Relaxed structures from a DFT study of these cases:
- an O vacancy with added 2 F near the interface of amorphous HfO2 on amorphous In3GaZn2O8
- an O vacancy near the interface of amorphous HfO2 on amorphous In3GaZn2O8

They can include metastable forms and reference structures, such as a clean host or a free molecule. Learned potentials proposed many of the starting structures, and made any amorphous part.

A periodic cell (F2Ga10Hf40In30O159Zn20), relaxed in r2SCAN:
261
Lattice="11 0 0 0 11 0 0 0 26.6804" pbc="T T T"
O 4.35 5.728 0.322
In 1.726 9.249 0.269
O 5.062 0.001 0.518
Ga 0.844 4.074 0.743
O 3.476 8.254 0.727
O 10.518 5.388 0.906
In 9.627 1.825 0.954
Zn 5.068 1.872 1.074
O 0.409 7.779 1.127
O 7.001 5.293 1.429
Zn 6.915 7.387 1.417
O 7.426 9.64 1.477
O 8.863 7.335 1.586
In 9.63 9.383 1.801
O 0.587 2.608 1.916
O 0.72 10.198 1.923
In 1.879 0.945 2.018
O 1.946 5.037 1.992
In 4.863 9.502 1.963
In 3.664 6.492 2.1
Zn 7.228 0.403 2.268
In 8.891 5.256 2.324
O 3.572 2.158 2.411
Ga 0.743 6.451 2.405
O 9.243 0.398 2.489
O 6.419 2.258 2.513
Zn 5.938 4.108 2.474
O 9.142 3.19 2.748
O 5.389 7.602 2.753
O 3.142 10.404 2.961
Zn 3.03 3.789 3.309
O 2.132 7.325 3.298
O 4.599 5.015 3.467
O 5.807 10.695 3.546
O 10.528 5.895 3.666
In 1.569 9.231 3.748
Zn 4.283 0.868 3.812
O 10.292 9.082 3.894
Zn 7.77 2.4 3.955
In 10.995 3.396 3.97
O 0.713 1.277 4.25
O 7.912 5.63 4.206
In 9.975 0.119 4.535
In 5.775 6.595 4.638
In 9.259 7.367 4.67
O 1.865 3.901 4.824
O 7.301 8.097 4.879
O 8.036 0.681 4.962
In 6.662 9.946 5.338
O 3.536 1.377 5.46
O 7.063 3.085 5.645
O 9.798 3.632 5.634
O 3.867 6.901 5.733
Ga 8.098 4.646 5.814
O 1.887 9.21 5.81
In 1.569 1.293 6.217
In 2.628 5.25 6.229
O 6.326 5.497 6.294
O 4.762 9.712 6.358
O 10.725 0.081 6.534
O 9.93 7.998 6.528
Ga 3.401 8.446 6.606
Zn 5.511 3.593 6.809
Ga 4.278 0.435 6.874
In 7.633 1.452 6.976
Zn 0.349 9.213 6.996
O 7.466 10.379 7.221
O 5.571 1.587 7.438
O 8.858 5.386 7.358
O 3.838 4.188 7.484
O 1.045 5.535 7.499
In 10.553 4.006 7.674
O 2.736 0.357 7.845
O 0.866 2.32 7.929
Ga 9.17 7.112 7.904
O 9.081 2.336 8.103
Zn 6.447 6.122 8.065
O 2.936 8.099 8.402
In 10.341 0.608 8.577
O 6.434 4.122 8.655
O 7.576 7.606 8.709
O 0.536 9.762 8.898
Zn 1.447 6.668 9.023
In 7.034 9.7 9.11
O 10.424 7.055 9.253
Zn 2.12 2.106 9.398
Zn 5.39 1.346 9.458
In 4.473 4.481 9.501
In 2.665 9.951 9.467
O 5.314 6.542 9.632
O 4.954 10.411 9.607
O 7.265 1.229 9.745
O 9.064 10.064 9.724
In 7.986 3.382 9.783
O 10.028 4.271 9.785
O 3.993 2.513 9.966
O 2.784 5.552 10.303
Ga 10.511 8.81 10.265
O 10.424 1.219 10.535
O 2.286 0.538 10.72
In 3.725 7.353 10.704
Ga 9.828 5.957 10.755
O 1.335 7.831 10.756
In 6.945 7.043 10.986
O 8.054 5.324 11.149
O 1.593 3.011 11.156
O 6.606 9.075 11.155
In 8.537 0.587 11.271
O 9.159 7.705 11.291
F 5.659 4.356 11.371
In 10.586 3.044 11.615
O 3.481 9.183 11.564
Ga 5.12 10.12 11.589
O 8.469 2.734 11.799
Zn 0.773 0.38 11.887
In 3.518 1.893 11.989
O 10.839 9.667 12.045
In 1.98 4.793 12.145
O 10.821 5.269 12.189
O 5.408 0.877 12.262
O 5.18 6.773 12.443
Zn 8.234 4.351 12.842
In 1.326 8.307 12.809
O 3.65 3.773 12.87
Ga 4.899 5.043 13.05
O 8.052 10.681 13.047
In 9.083 8.776 13.083
O 10.735 1.469 13.16
O 2.201 6.45 13.481
O 2.477 0.888 13.554
O 5.17 9.817 13.657
F 6.463 4.125 13.773
O 10.632 7.577 13.938
Zn 5.769 7.964 13.944
O 1.008 3.872 13.986
O 7.634 7.6 13.96
Hf 6.316 0.396 14.22
Zn 3.344 10.328 14.345
O 9.158 4.706 14.441
Hf 0.044 5.66 14.426
Zn 9.712 0.673 14.683
Hf 1.098 2.004 14.703
O 2.227 8.737 14.716
O 4.47 5.375 14.922
O 5.211 1.979 15.082
O 8.013 0.412 15.416
Hf 3.114 6.937 15.378
O 0.412 10.912 15.401
Zn 8.281 6.706 15.509
O 10.334 2.38 15.692
O 4.856 7.988 15.669
Hf 5.725 3.931 15.821
O 1.529 5.807 15.972
O 2.429 2.392 16.205
O 5.756 10.759 16.15
O 10.022 5.986 16.283
O 3.063 10.74 16.292
O 7.447 2.833 16.366
Hf 9.225 3.891 16.42
O 6.944 5.443 16.367
Hf 1.326 9.726 16.668
Hf 4.29 1.215 16.822
O 7.63 7.95 17.01
Hf 5.787 8.935 17.182
Hf 7.764 0.955 17.329
O 2.492 7.82 17.325
O 4.608 3.467 17.35
O 10.787 8.303 17.392
O 0.09 4.088 17.61
Hf 0.628 6.433 17.712
O 9.456 10.699 17.665
Hf 1.97 3.323 17.901
O 8.605 4.653 18.217
O 5.905 1.298 18.288
O 9.189 2.076 18.295
Hf 7.066 6.028 18.334
Hf 9.013 8.822 18.318
O 5.291 7.386 18.414
O 4.467 9.894 18.523
O 7.193 10.042 18.499
O 1.264 10.666 18.478
O 3.336 1.888 18.653
O 2.162 5.154 18.763
O 0.868 2.129 19.13
Hf 10.456 0.558 19.243
O 5.966 4.816 19.328
Hf 3.569 8.138 19.342
Hf 5.214 3.004 19.449
Hf 10.02 3.67 19.445
O 10.655 5.858 19.525
O 8.329 7.197 19.479
O 1.45 7.699 19.74
O 9.986 9.483 19.997
Hf 5.881 10.695 20.029
Hf 2.48 0.665 20.07
O 6.801 2.438 20.505
O 4.498 1.038 20.712
O 9.805 1.934 20.731
O 8.687 4.505 20.739
Hf 1.506 5.763 20.665
O 3.604 6.588 20.663
O 2.702 9.693 20.718
O 5.082 9.044 20.915
O 0.625 0.174 21.01
O 4.266 3.692 21.138
O 0.463 3.983 21.057
Hf 9.275 6.35 21.141
Hf 0.684 9.067 21.188
O 7.325 10.662 21.373
O 2.288 1.916 21.706
O 0.082 6.974 21.896
Hf 7.474 3.474 21.999
Hf 0.308 2.134 22.087
O 8.014 7.618 22.091
Hf 4.388 5.497 22.213
O 6.402 5.199 22.383
Hf 4.134 2.141 22.644
O 2.252 5.629 22.551
Hf 3.895 9.128 22.578
Hf 8.193 9.534 22.663
O 1.949 8.56 22.817
O 10.208 9.4 22.798
O 4.186 0.025 23.11
O 8.85 5.368 23.092
O 6.175 2.351 23.258
O 8.88 2.61 23.288
O 4.788 7.364 23.276
O 4.029 4.049 23.619
O 0.602 0.662 23.734
O 0.428 3.237 23.821
Hf 7.258 6.586 23.805
Hf 1.345 6.868 23.834
O 7.266 8.648 24.267
O 8.606 10.921 24.26
Hf 9.723 4.196 24.544
O 3.206 1.828 24.553
Hf 7.51 1.707 24.691
Hf 10.5 10.241 24.693
O 6.126 0.182 24.927
O 10.926 5.901 24.906
O 3.734 9.193 24.859
O 5.755 5.786 24.994
O 2.798 6.3 25.061
O 0.581 8.497 25.244
Hf 4.12 0.112 25.259
Hf 1.172 1.882 25.278
O 8.049 3.506 25.509
O 8.397 6.273 25.503
Hf 3.865 4.303 25.589
Hf 4.483 7.377 25.587
Hf 7.281 9.885 26.079
O 10.839 0.554 26.211
O 10.603 3.115 26.204
O 9.288 9.144 26.221
O 5.303 3.127 26.33
O 2.175 3.502 26.28
Zn 6.757 4.686 26.306
Hf 10.032 7.109 26.354
O 2.384 0.308 26.514
O 6.039 8.283 26.56
O 7.922 0.955 26.654

A periodic cell (F2Ga10Hf40In30O159Zn20, charge +1, net moment 1 μB), relaxed in r2SCAN:
261
Lattice="11 0 0 0 11 0 0 0 26.6804" pbc="T T T"
O 4.332 5.731 0.327
In 1.72 9.254 0.273
O 5.072 10.991 0.515
Ga 0.833 4.079 0.739
O 3.466 8.253 0.733
O 10.506 5.389 0.902
In 9.624 1.823 0.955
Zn 5.077 1.865 1.067
O 0.399 7.781 1.129
O 6.989 5.291 1.434
Zn 6.909 7.39 1.425
O 7.426 9.642 1.482
O 8.855 7.334 1.595
In 9.631 9.378 1.806
O 0.576 2.608 1.904
O 0.719 10.194 1.93
In 1.871 0.944 2.02
O 1.934 5.031 1.997
In 4.86 9.493 1.967
In 3.66 6.487 2.114
Zn 7.232 0.398 2.286
In 8.879 5.253 2.324
O 3.568 2.153 2.393
Ga 0.735 6.451 2.402
O 9.247 0.392 2.485
O 6.403 2.247 2.532
Zn 5.929 4.098 2.472
O 9.131 3.186 2.748
O 5.385 7.594 2.761
O 3.143 10.403 2.962
Zn 3.023 3.777 3.294
O 2.123 7.313 3.307
O 4.592 5.002 3.477
O 5.807 10.683 3.546
O 10.521 5.884 3.661
Zn 4.297 0.876 3.79
In 1.579 9.225 3.754
In 10.987 3.404 3.949
O 10.301 9.072 3.905
Zn 7.764 2.398 3.964
O 0.708 1.283 4.233
O 7.902 5.606 4.222
In 9.982 0.112 4.525
In 5.792 6.565 4.646
In 9.262 7.356 4.669
O 1.864 3.861 4.822
O 7.304 8.073 4.868
O 8.042 0.668 4.95
In 6.667 9.922 5.323
O 3.548 1.378 5.44
O 9.81 3.659 5.628
O 7.082 3.061 5.673
O 3.89 6.886 5.725
Ga 8.096 4.632 5.834
O 1.904 9.169 5.819
In 1.581 1.335 6.184
In 2.641 5.245 6.183
O 6.323 5.47 6.33
O 4.768 9.705 6.349
O 10.759 0.062 6.515
O 9.913 7.958 6.543
Ga 3.428 8.426 6.603
Ga 4.279 0.427 6.848
Zn 5.505 3.551 6.808
In 7.65 1.396 6.976
Zn 0.347 9.174 6.97
O 7.512 10.318 7.191
O 5.589 1.552 7.416
O 8.819 5.336 7.422
O 1.037 5.572 7.414
O 3.823 4.162 7.454
In 10.596 4.016 7.627
O 2.744 0.393 7.836
O 0.888 2.33 7.915
Ga 9.144 7.087 7.924
O 9.121 2.31 8.071
Zn 6.457 6.057 8.116
O 3.014 8.077 8.419
In 10.378 0.556 8.545
O 6.379 4.046 8.726
O 7.552 7.575 8.747
O 0.597 9.719 8.872
Zn 1.419 6.661 8.97
In 7.07 9.706 9.103
Zn 2.171 2.035 9.348
O 10.403 7.019 9.265
Zn 5.44 1.295 9.441
In 2.704 9.961 9.433
In 4.38 4.449 9.475
O 7.313 1.04 9.626
O 4.935 10.363 9.583
In 8.068 3.389 9.658
O 5.363 6.379 9.745
O 9.142 9.989 9.717
O 10.091 4.284 9.75
O 4.046 2.474 9.91
O 2.724 5.597 10.171
Ga 10.575 8.759 10.257
O 10.505 1.157 10.498
In 3.762 7.365 10.604
O 2.351 0.529 10.73
O 1.317 7.788 10.732
Ga 9.8 5.907 10.787
In 7.015 7.064 11.046
In 8.564 0.535 11.219
O 1.689 2.997 11.156
O 8.009 5.243 11.19
O 6.644 9.117 11.152
O 9.183 7.65 11.332
In 10.647 3.022 11.5
O 8.555 2.677 11.567
O 3.482 9.148 11.563
Ga 5.122 10.131 11.576
Zn 0.804 0.355 11.833
In 3.601 1.966 11.95
In 2.017 4.835 12.046
O 10.94 9.631 12.074
O 5.442 0.909 12.152
O 10.867 5.199 12.18
O 4.026 4.08 12.263
O 5.308 6.912 12.443
In 1.481 8.264 12.754
Zn 8.066 4.038 12.864
O 10.809 1.529 13.123
In 9.233 8.746 13.107
O 8.261 10.685 13.07
Ga 4.582 5.461 13.29
O 2.681 6.481 13.329
O 2.604 0.975 13.554
O 5.221 9.941 13.631
F 7.341 2.267 13.749
F 6.324 4.579 13.743
O 10.792 7.428 13.849
Zn 5.872 8.137 13.914
O 1.208 3.885 13.964
O 7.72 7.7 14.008
Hf 6.407 0.554 14.229
O 9.177 4.463 14.404
Hf 10.962 5.513 14.401
Zn 3.425 10.352 14.356
Zn 9.646 0.66 14.482
Hf 1.209 1.964 14.637
O 2.212 8.789 14.69
O 5.069 2.006 15.079
O 4.326 5.368 15.131
O 0.402 0.063 15.418
O 8.07 0.304 15.474
O 10.258 2.486 15.544
Zn 8.235 6.779 15.548
Hf 3.091 7.056 15.466
O 4.878 8.057 15.622
Hf 5.713 3.885 15.761
O 1.444 5.905 15.876
O 2.379 2.405 16.235
O 9.914 5.963 16.235
O 5.794 10.862 16.192
O 3.05 10.759 16.28
O 7.355 2.765 16.425
O 7.048 5.349 16.353
Hf 9.049 3.936 16.51
Hf 1.296 9.79 16.679
Hf 4.286 1.234 16.867
O 7.58 7.953 17.041
Hf 5.761 8.995 17.181
Hf 7.737 0.908 17.333
O 4.647 3.46 17.341
O 2.451 7.896 17.306
O 10.744 8.315 17.361
O 0.049 4.113 17.559
Hf 0.564 6.433 17.659
O 9.445 10.703 17.713
Hf 1.942 3.353 17.911
O 9.245 2.133 18.16
O 8.557 4.691 18.294
Hf 7.004 6.075 18.331
O 5.887 1.292 18.352
O 5.244 7.421 18.377
Hf 8.992 8.826 18.352
O 4.442 9.939 18.513
O 7.175 10.037 18.514
O 1.255 10.702 18.47
O 3.321 1.942 18.68
O 2.116 5.219 18.699
O 0.851 2.162 19.125
Hf 10.453 0.585 19.244
O 5.918 4.871 19.338
Hf 10.02 3.697 19.45
Hf 3.558 8.185 19.383
Hf 5.213 3.035 19.459
O 10.632 5.89 19.5
O 8.276 7.203 19.491
O 1.45 7.748 19.751
O 9.977 9.481 20.008
Hf 5.857 10.722 20.041
Hf 2.471 0.711 20.101
O 6.806 2.491 20.507
Hf 1.492 5.807 20.647
O 3.589 6.592 20.639
O 4.481 1.062 20.734
O 9.777 1.96 20.686
O 2.681 9.742 20.737
O 8.711 4.511 20.772
O 5.038 9.048 20.895
O 0.597 0.206 21.007
O 0.464 4.004 21.032
O 4.25 3.706 21.141
Hf 9.253 6.371 21.152
Hf 0.669 9.093 21.208
O 7.298 10.672 21.38
O 2.26 1.941 21.731
O 0.068 6.991 21.881
Hf 7.465 3.507 22.02
Hf 0.272 2.158 22.096
O 7.999 7.637 22.1
Hf 4.371 5.514 22.21
O 6.386 5.224 22.384
O 2.235 5.654 22.533
Hf 3.879 9.146 22.601
Hf 4.125 2.165 22.659
Hf 8.18 9.551 22.674
O 1.94 8.573 22.824
O 10.196 9.411 22.803
O 4.177 0.042 23.118
O 8.83 5.388 23.102
O 6.17 2.368 23.259
O 8.897 2.619 23.273
O 4.778 7.379 23.27
O 4.016 4.07 23.618
O 0.577 0.684 23.729
O 0.432 3.262 23.815
Hf 7.239 6.606 23.817
Hf 1.336 6.876 23.84
O 7.25 8.668 24.273
O 8.602 10.935 24.261
Hf 9.72 4.207 24.544
O 3.204 1.847 24.563
Hf 7.508 1.713 24.691
Hf 10.491 10.25 24.704
O 6.121 0.198 24.927
O 10.912 5.915 24.904
O 3.73 9.204 24.862
O 5.739 5.797 25
O 2.788 6.309 25.056
O 0.575 8.506 25.246
Hf 4.116 0.124 25.267
Hf 1.167 1.891 25.277
O 8.035 3.522 25.487
O 8.379 6.291 25.513
Hf 3.86 4.307 25.594
Hf 4.47 7.384 25.602
Hf 7.266 9.897 26.092
O 10.842 0.558 26.216
O 10.59 3.116 26.194
O 9.277 9.153 26.222
O 5.298 3.133 26.334
O 2.161 3.515 26.275
Zn 6.752 4.696 26.306
Hf 10.018 7.117 26.357
O 2.382 0.314 26.515
O 6.031 8.287 26.568
O 7.916 0.97 26.652

A periodic cell (F2Ga10Hf40In30O159Zn20), relaxed in r2SCAN:
261
Lattice="11 0 0 0 11 0 0 0 26.6804" pbc="T T T"
O 4.337 5.734 0.329
In 1.719 9.25 0.262
O 5.068 0.005 0.511
Ga 0.831 4.083 0.741
O 3.463 8.255 0.728
O 10.503 5.393 0.908
In 9.621 1.831 0.95
Zn 5.072 1.874 1.07
O 0.395 7.784 1.127
O 6.995 5.295 1.43
Zn 6.901 7.385 1.423
O 7.415 9.648 1.481
O 8.847 7.335 1.588
In 9.612 9.383 1.794
O 0.581 2.609 1.91
In 4.862 9.496 1.95
O 0.7 10.206 1.906
In 1.875 0.947 1.983
O 1.934 5.046 1.983
In 3.654 6.498 2.11
Zn 7.22 0.414 2.267
In 8.879 5.256 2.332
O 3.568 2.153 2.396
Ga 0.727 6.452 2.403
O 9.234 0.399 2.477
O 6.414 2.265 2.514
Zn 5.923 4.11 2.46
O 9.136 3.19 2.748
O 5.38 7.6 2.761
O 3.13 10.403 2.929
Zn 3.02 3.787 3.274
O 2.111 7.328 3.296
O 4.592 5.008 3.468
O 5.787 10.7 3.531
O 10.507 5.901 3.663
In 1.545 9.241 3.709
Zn 4.256 0.861 3.804
O 10.27 9.073 3.888
Zn 7.755 2.42 3.959
In 10.989 3.376 3.967
O 0.689 1.26 4.247
O 7.889 5.605 4.23
In 9.951 0.108 4.514
In 5.775 6.566 4.654
In 9.245 7.359 4.669
O 1.858 3.895 4.781
O 8.012 0.676 4.933
O 7.29 8.08 4.863
In 6.643 9.93 5.303
O 3.502 1.338 5.458
O 9.782 3.625 5.625
O 7.053 3.077 5.668
O 3.85 6.885 5.677
Ga 8.084 4.636 5.846
O 1.862 9.251 5.767
In 1.544 1.19 6.208
In 2.624 5.228 6.188
O 4.751 9.688 6.317
O 6.32 5.493 6.352
O 10.682 0.026 6.516
O 9.9 7.934 6.55
Ga 3.373 8.438 6.53
Zn 5.496 3.559 6.833
Ga 4.258 0.397 6.862
In 7.64 1.409 6.947
Zn 0.33 9.158 6.972
O 7.487 10.329 7.18
O 5.576 1.538 7.387
O 8.825 5.302 7.435
O 0.989 5.528 7.381
O 3.824 4.179 7.468
In 10.577 3.96 7.642
O 2.733 0.302 7.861
O 0.855 2.251 7.912
Ga 9.155 7.041 7.932
O 9.092 2.296 8.075
Zn 6.376 6.038 8.159
O 2.896 8.067 8.291
In 10.328 0.539 8.563
O 7.546 7.537 8.741
O 6.349 4.043 8.768
Zn 1.458 6.688 8.889
O 0.542 9.722 8.865
In 7.052 9.667 9.067
Zn 2.137 1.929 9.338
O 10.438 6.994 9.267
Zn 5.423 1.268 9.393
In 4.34 4.407 9.529
In 2.677 9.827 9.481
O 4.965 10.341 9.568
O 7.296 1.14 9.664
In 8.022 3.321 9.727
O 9.097 9.981 9.714
O 10.054 4.208 9.778
O 5.289 6.395 9.795
O 3.996 2.392 9.861
O 2.636 5.568 10.074
Ga 10.575 8.758 10.273
O 10.42 1.148 10.526
O 2.32 0.442 10.727
O 1.383 7.921 10.725
Ga 9.817 5.883 10.753
In 3.697 7.22 10.89
In 7.031 7.08 10.98
O 8.011 5.25 11.119
O 6.695 9.128 11.137
In 8.509 0.505 11.232
O 1.642 2.908 11.151
O 9.204 7.637 11.329
In 10.59 2.977 11.569
O 3.563 9.143 11.588
Ga 5.17 10.108 11.557
O 8.455 2.666 11.758
Zn 0.79 0.352 11.864
In 3.585 1.895 11.917
O 4.093 4.049 11.991
In 1.984 4.765 11.956
O 10.916 9.626 12.093
O 5.476 0.88 12.197
O 10.839 5.171 12.167
O 5.503 6.833 12.489
Zn 8.149 4.264 12.825
In 1.514 8.274 12.822
O 2.841 6.469 12.896
O 8.125 10.678 13.049
O 10.849 1.509 13.148
Ga 4.64 5.353 13.119
In 9.24 8.771 13.107
O 2.641 0.972 13.564
F 6.351 4.186 13.65
O 5.239 9.868 13.678
O 10.83 7.423 13.824
O 1.284 3.942 13.922
Zn 5.93 8.066 13.968
O 7.798 7.732 14.069
Hf 6.397 0.43 14.201
O 9.138 4.617 14.398
Hf 10.993 5.537 14.392
Zn 3.395 10.313 14.355
Zn 9.81 0.731 14.679
Hf 1.228 2.041 14.679
O 2.335 8.666 14.746
O 4.361 5.244 14.89
O 5.228 1.976 15.024
O 8.11 0.436 15.388
O 0.514 10.959 15.367
O 10.466 2.485 15.631
Zn 8.278 6.725 15.57
Hf 3.312 6.905 15.733
O 5.021 8.022 15.688
Hf 5.753 3.928 15.764
O 1.481 5.965 15.845
O 2.49 2.445 16.223
O 9.98 5.939 16.245
O 5.887 10.837 16.191
O 7.466 2.805 16.302
O 6.936 5.453 16.348
O 3.122 10.765 16.284
Hf 9.21 3.86 16.43
Hf 1.391 9.752 16.679
Hf 4.373 1.232 16.847
O 7.663 7.969 17.042
F 4.001 5.854 17.233
Hf 5.854 9.002 17.242
Hf 7.79 0.928 17.306
O 4.778 3.342 17.334
O 2.55 7.99 17.417
O 10.802 8.281 17.376
O 0.093 4.131 17.596
O 9.495 10.7 17.65
Hf 0.563 6.38 17.662
Hf 1.975 3.337 17.924
O 9.23 2.109 18.216
O 8.589 4.666 18.209
O 5.968 1.293 18.344
Hf 7.033 6.061 18.338
Hf 9.052 8.822 18.339
O 4.495 9.989 18.544
O 7.254 10.068 18.534
O 1.292 10.704 18.47
O 5.417 7.541 18.554
O 3.361 1.931 18.672
O 2.074 5.166 18.781
O 0.876 2.158 19.127
Hf 10.477 0.577 19.229
Hf 10.007 3.699 19.442
O 5.965 4.848 19.358
Hf 3.594 8.206 19.377
Hf 5.25 3.021 19.456
O 10.627 5.897 19.518
O 8.327 7.206 19.487
O 1.454 7.748 19.799
O 10.006 9.515 20.002
Hf 2.506 0.696 20.081
Hf 5.918 10.755 20.059
O 6.821 2.457 20.531
O 3.607 6.612 20.645
O 4.512 1.075 20.737
O 9.804 1.951 20.693
O 8.677 4.52 20.735
Hf 1.488 5.814 20.66
O 2.719 9.732 20.74
O 0.637 0.207 21
O 5.099 9.111 20.956
O 4.274 3.713 21.138
O 0.432 4.014 21.06
Hf 9.262 6.365 21.148
Hf 0.692 9.098 21.209
O 7.361 10.711 21.4
O 2.284 1.952 21.709
O 0.062 6.993 21.913
Hf 7.473 3.509 22.023
Hf 0.299 2.162 22.074
O 8.008 7.635 22.102
Hf 4.378 5.519 22.195
O 6.389 5.228 22.39
O 2.248 5.657 22.542
Hf 3.901 9.157 22.602
Hf 4.132 2.177 22.652
Hf 8.191 9.549 22.678
O 1.952 8.579 22.831
O 10.203 9.419 22.806
O 4.171 0.059 23.124
O 8.825 5.368 23.094
O 6.172 2.38 23.272
O 8.887 2.618 23.283
O 4.788 7.379 23.285
O 4.02 4.079 23.617
O 0.594 0.679 23.728
O 0.428 3.256 23.816
Hf 7.237 6.605 23.81
Hf 1.336 6.882 23.833
O 7.249 8.665 24.278
O 8.604 10.932 24.273
Hf 9.72 4.208 24.542
O 3.205 1.863 24.566
Hf 7.51 1.716 24.691
Hf 10.498 10.258 24.699
O 6.123 0.198 24.922
O 10.915 5.915 24.905
O 3.74 9.213 24.868
O 5.745 5.797 25.006
O 2.786 6.314 25.064
O 0.572 8.509 25.245
Hf 4.117 0.137 25.262
Hf 1.167 1.902 25.268
O 8.046 3.517 25.504
O 8.384 6.287 25.503
Hf 3.858 4.311 25.59
Hf 4.473 7.384 25.592
Hf 7.266 9.897 26.084
O 10.838 0.573 26.21
O 10.595 3.126 26.199
O 9.278 9.154 26.224
O 5.298 3.138 26.334
O 2.164 3.517 26.282
Zn 6.754 4.694 26.304
Hf 10.018 7.117 26.355
O 2.379 0.314 26.51
O 6.025 8.293 26.573
O 7.911 0.969 26.657
